Relaxed structures: Pm-3n Nb3Pt(100) on Pnma Cs2S(100)

2 cells of Nb3Pt(100) on 1 of Cs2S(100), with [010] along [010]; the film is strained by +3.8% and +0.9% in the plane and −1.4% along its normal. The learned potential PET-MAD placed the film on the substrate, for up to three pairs of terminations. DFT then relaxed up to 6 Å on each side of the interface, with the rest of the substrate held and the rest of the film rigid, and the same atoms of each slab alone.

The interface (20 Cs, 30 Nb, 10 Pt and 10 S atoms), relaxed in r2SCAN+rVV10:
70
Lattice="5.354 0 0 0 10.4148 0 0 0 46.08" pbc="T T F"
Cs 1.345 7.256 6.821
Cs 1.335 1.041 7.157
S 4.008 9.224 8.226
S 1.339 4.094 8.476
Cs 4.019 5.867 9.36
Cs 4.017 1.847 10.171
Cs 1.342 8.659 10.716
Cs 1.342 4.43 11.898
S 1.339 1.16 12.624
S 4.016 6.367 12.756
Cs 4.016 9.656 13.551
Cs 4.016 3.384 14.588
Cs 1.339 7.031 15.027
Cs 1.339 0.759 16.063
S 1.339 4.048 16.858
S 4.016 9.255 16.991
Cs 4.016 5.966 17.786
Cs 4.016 1.823 18.822
Cs 1.339 8.592 19.261
Cs 1.339 4.449 20.297
S 1.339 1.16 21.093
S 4.016 6.367 21.225
Cs 4.071 9.622 22.024
Cs 3.992 3.365 22.919
Cs 1.2 6.921 23.591
Cs 1.614 0.5 24.523
S 1.164 3.931 25.458
S 4.636 9.139 25.573
Cs 3.757 6.033 26.059
Cs 3.989 2.005 26.365
Nb 0.051 9.12 28.011
Nb 1.017 4.004 28.071
Pt 2.913 9.152 29.182
Pt 3.306 3.966 29.282
Nb 1.745 1.308 29.389
Nb 4.478 1.273 29.428
Nb 1.745 6.575 29.377
Nb 4.474 6.593 29.395
Nb 0.554 3.941 30.567
Nb 0.278 9.154 30.562
Nb 3.121 0.049 31.798
Nb 3.151 2.637 31.819
Nb 3.145 5.26 31.824
Nb 3.116 7.835 31.793
Pt 0.467 1.349 31.906
Pt 0.455 6.542 31.893
Nb 0.439 3.944 33.13
Nb 0.482 9.151 33.138
Nb 1.795 1.341 34.379
Nb 4.469 1.342 34.379
Pt 3.132 3.944 34.382
Nb 1.795 6.549 34.379
Nb 4.469 6.549 34.379
Pt 3.132 9.152 34.382
Nb 0.449 3.948 35.706
Nb 0.449 9.155 35.706
Nb 3.125 0.055 36.871
Pt 0.449 1.346 36.871
Nb 3.123 2.643 36.87
Nb 3.125 5.262 36.871
Pt 0.449 6.553 36.871
Nb 3.123 7.85 36.87
Nb 0.448 3.958 38.335
Nb 0.448 9.166 38.335
Pt 3.119 3.951 39.248
Pt 3.119 9.159 39.248
Nb 1.778 1.354 39.3
Nb 4.485 1.358 39.3
Nb 1.778 6.562 39.3
Nb 4.485 6.566 39.3

The strained slab of Pm-3n Nb3Pt(100) alone (30 Nb and 10 Pt atoms), relaxed in r2SCAN+rVV10:
40
Lattice="5.354 0 0 0 10.4148 0 0 0 25.6" pbc="T T F"
Nb 0.176 3.937 7.216
Nb 0.176 9.145 7.216
Pt 3.033 3.937 8.269
Pt 3.032 9.144 8.268
Nb 1.796 1.333 8.386
Nb 4.535 1.334 8.402
Nb 1.796 6.542 8.386
Nb 4.535 6.541 8.402
Nb 0.409 3.938 9.621
Nb 0.406 9.144 9.621
Nb 3.129 0.045 10.844
Nb 3.131 2.622 10.846
Nb 3.13 5.252 10.844
Nb 3.129 7.83 10.846
Pt 0.47 1.334 10.926
Pt 0.47 6.541 10.926
Nb 0.473 3.937 12.208
Nb 0.472 9.145 12.208
Nb 1.797 1.333 13.415
Nb 4.471 1.333 13.415
Pt 3.134 3.936 13.418
Nb 1.797 6.54 13.415
Nb 4.471 6.54 13.415
Pt 3.134 9.143 13.418
Nb 0.452 3.939 14.742
Nb 0.452 9.147 14.742
Nb 3.127 0.046 15.907
Pt 0.451 1.337 15.907
Nb 3.125 2.634 15.906
Nb 3.127 5.254 15.907
Pt 0.451 6.545 15.907
Nb 3.125 7.841 15.906
Nb 0.45 3.95 17.371
Nb 0.45 9.157 17.371
Nb 1.781 1.345 18.336
Nb 4.488 1.349 18.336
Pt 3.122 3.942 18.284
Nb 1.781 6.553 18.336
Nb 4.488 6.557 18.336
Pt 3.122 9.15 18.284
